Relaxed point defects in WCu2Te4 (I-42m)

Each is one defect in a periodic cell, named by the atoms that it adds and removes. Nearby atoms may have rearranged, and its site needn't be the most stable one. Unless it was free, the lattice is the bulk crystal's, which may come from another functional.

W in place of one Te atom (Cu16Te31W9, charge -1, atomic moments summing to 0.9 μB), relaxed in r2SCAN+rVV10:
56
Lattice="-11.4568 0 0 0 -11.4568 0 -5.7284 -5.7284 11.8662" pbc="T T T"
Cu -5.619 -8.517 0.022
Cu -8.509 -5.628 0.017
W -5.651 -11.399 0.085
W -11.403 -5.645 0.092
Cu -2.775 -11.463 0.203
Cu -11.443 -2.766 0.175
W -11.29 -11.276 0.814
Cu -8.62 -11.084 0.835
Cu -11.092 -8.597 0.862
Te -4.207 -4.212 1.424
Te -7.013 -7.022 1.564
Te -1.494 -6.944 1.646
Te -9.932 -4.25 1.646
Te -6.972 -1.493 1.618
Te -4.26 -9.954 1.665
Te -1.548 -1.574 1.809
W -10.238 -10.218 2.845
Te -7.548 -10.105 3.83
Te -10.118 -7.525 3.836
Te -10.168 -12.924 4.092
Te -12.937 -10.164 4.094
Te -4.325 -7.175 4.245
Te -7.203 -4.323 4.255
Te -4.365 -13.003 4.357
Te -12.995 -4.359 4.378
Cu -8.701 -11.457 5.667
Cu -11.468 -8.706 5.662
W -8.692 -8.68 5.734
Cu -5.795 -8.695 5.675
Cu -8.718 -5.777 5.694
Cu -2.843 -11.54 5.812
W -2.868 -8.677 5.751
W -8.684 -2.855 5.755
Cu -11.529 -2.829 5.832
Cu -5.806 -2.96 5.944
Cu -2.959 -5.807 5.954
W -2.948 -2.948 5.981
Te -7.236 -7.222 7.231
Te -7.304 -12.86 7.341
Te -4.367 -10.091 7.293
Te -12.867 -7.318 7.347
Te -10.074 -4.341 7.331
Te -10.088 -10.09 7.359
Te -12.934 -12.93 7.493
Te -4.385 -4.381 7.576
Te -9.957 -12.878 10.217
Te -12.875 -9.968 10.201
Te -6.95 -9.908 10.269
Te -9.906 -6.965 10.29
Te -13.022 -15.715 10.612
Te -15.725 -13.045 10.651
Te -6.915 -15.576 10.927
Te -15.612 -6.863 10.886
W -11.377 -11.383 11.749
Cu -8.513 -11.375 11.711
Cu -11.382 -8.518 11.709

W in place of one Cu atom (Cu15Te32W9, charge +1), loosely relaxed in r2SCAN+rVV10:
56
Lattice="-11.4568 0 0 0 -11.4568 0 -5.7284 -5.7284 11.8662" pbc="T T T"
W -5.734 -11.448 0.002
W -11.451 -5.696 0
W -5.73 -5.727 0
Cu -5.731 -2.864 0.005
Cu -8.563 -5.687 0.054
Cu -2.894 -0.036 0.065
Te -9.978 -9.999 1.589
Te -4.32 -10.029 1.604
Te -7.139 -7.155 1.599
Te -1.48 -7.168 1.597
Te -10.049 -4.293 1.612
Te -4.283 -4.3 1.573
Te -7.17 -1.431 1.572
Te -1.395 -1.43 1.616
Te -10.011 -12.889 4.347
Te -10.009 -7.179 4.338
Te -12.908 -4.29 4.343
Te -4.307 -12.882 4.357
Te -12.913 -10.019 4.354
Te -7.147 -10.036 4.391
Te -4.326 -7.157 4.372
Te -7.153 -4.296 4.365
Cu -5.73 -14.318 5.941
W -2.871 -14.315 5.925
Cu -8.594 -11.462 5.942
Cu -2.866 -11.456 5.932
Cu -11.458 -8.598 5.914
W -8.601 -8.603 5.938
W -2.872 -8.584 5.935
Cu -8.596 -5.734 5.918
Cu -2.867 -5.727 5.929
Cu -11.459 -2.869 5.907
W -8.597 -2.873 5.928
Cu -5.732 -8.591 5.959
Te -12.871 -12.894 7.486
Te -7.175 -12.906 7.516
Te -10.041 -10.035 7.502
Te -4.286 -10.028 7.52
Te -12.871 -7.157 7.489
Te -7.182 -7.163 7.515
Te -10.044 -4.314 7.48
Te -4.287 -4.295 7.507
Te -7.117 -10.036 10.24
Te -12.863 -15.759 10.255
Te -7.242 -15.73 10.276
Te -15.689 -12.917 10.293
Te -10.054 -12.873 10.265
Te -12.896 -10.017 10.291
Te -10.021 -7.159 10.304
Te -15.794 -7.145 10.254
Cu -8.615 -11.422 11.81
Cu -14.295 -5.758 11.811
Cu -11.458 -14.32 11.864
W -5.743 -14.326 11.862
Cu -5.729 -8.591 11.863
W -5.739 -5.749 11.862

One interstitial Cu atom (Cu33Te64W16, charge +1), relaxed in r2SCAN+rVV10:
113
Lattice="11.4568 11.4568 0 -11.4568 11.4568 0 0 11.4568 11.8662" pbc="T T T"
Cu -0.01 2.869 0.001
Cu -2.864 5.727 0
W 0.001 5.727 0.004
Cu 2.862 5.738 0.003
Cu -5.727 8.596 0
Cu -0.002 8.594 -0.001
Cu -8.59 11.441 0.002
Cu 2.861 11.441 0
W -5.728 11.454 0.004
Cu -2.865 11.452 0
W 5.726 11.459 0.004
Cu -5.718 14.321 0.003
Cu -0.011 14.32 -0.001
Cu 5.74 14.328 -0.001
Cu -2.864 17.227 0.004
W 0.002 17.181 0.006
Cu -0.05 20.05 0.004
Te -1.437 4.298 1.584
Te -4.294 7.161 1.57
Te 1.43 7.167 1.577
Te -7.157 10.018 1.586
Te -1.433 10.023 1.579
Te 4.306 10.011 1.571
Te -10.025 12.886 1.561
Te -4.29 12.886 1.577
Te 1.436 12.89 1.569
Te 7.17 12.882 1.567
Te 4.293 15.75 1.576
Te -7.157 15.758 1.572
Te -1.441 15.759 1.576
Te 1.426 18.627 1.567
Te -4.31 18.603 1.661
Te -1.424 21.496 1.664
Te -1.432 7.16 4.351
Te -4.296 10.023 4.361
Te 1.431 10.028 4.361
Te -7.159 12.885 4.353
Te -1.427 12.885 4.353
Te 4.297 12.888 4.353
Te -10.028 15.753 4.363
Te -4.298 15.753 4.367
Te 1.431 15.754 4.362
Te 7.155 15.754 4.362
Te -7.16 18.614 4.359
Te -1.427 18.611 4.362
Te 4.3 18.611 4.353
Te -4.304 21.489 4.372
Te 1.431 21.48 4.368
Te -1.431 24.346 4.359
W -2.864 8.591 5.932
Cu 0.001 8.589 5.929
W 2.865 8.596 5.933
Cu -2.865 11.461 5.93
Cu 2.864 11.462 5.932
Cu -5.73 14.32 5.932
W -2.857 14.321 5.932
Cu 0.002 14.319 5.933
W 2.865 14.321 5.933
Cu 5.727 14.319 5.933
W 8.587 14.32 5.934
Cu -8.593 17.187 5.933
Cu -2.866 17.188 5.937
Cu 2.865 17.186 5.933
Cu 8.594 17.188 5.929
Cu -5.73 20.047 5.938
W -2.865 20.049 5.935
Cu 0 20.048 5.938
W 2.865 20.042 5.933
Cu 5.728 20.049 5.929
Cu -2.863 22.918 5.938
Cu 2.863 22.918 5.932
Cu 0.001 25.776 5.934
W 2.864 25.776 5.933
Te -1.425 10.03 7.496
Te -4.298 12.891 7.506
Te 1.432 12.888 7.512
Te -7.158 15.755 7.503
Te -1.426 15.756 7.504
Te 4.299 15.755 7.504
Te -10.025 18.615 7.508
Te -4.296 18.617 7.514
Te 1.43 18.612 7.513
Te 7.154 18.61 7.503
Te -7.159 21.487 7.506
Te -1.431 21.482 7.506
Te 4.297 21.484 7.498
Te -4.301 24.344 7.514
Te 1.429 24.342 7.512
Te -1.43 27.211 7.5
Te 7.147 21.501 10.191
Te -1.42 30.058 10.21
Te -1.441 12.881 10.299
Te 1.438 15.748 10.292
Te -4.291 15.756 10.28
Te -7.158 18.622 10.29
Te -1.431 18.613 10.295
Te 4.305 18.628 10.302
Te -10.032 21.465 10.294
Te -4.297 21.481 10.286
Te 1.429 21.474 10.282
Te -7.166 24.348 10.3
Te -1.439 24.341 10.292
Te 4.294 24.346 10.308
Te -4.284 27.215 10.294
Te 1.428 27.212 10.297
W 0.002 11.456 11.861
W -5.727 17.186 11.864
W 5.728 17.182 11.862
Cu 5.786 20.054 11.862
Cu 8.579 20.06 11.862
W -0.001 22.91 11.864
Cu 8.592 22.868 11.863
Cu 2.868 28.651 11.865
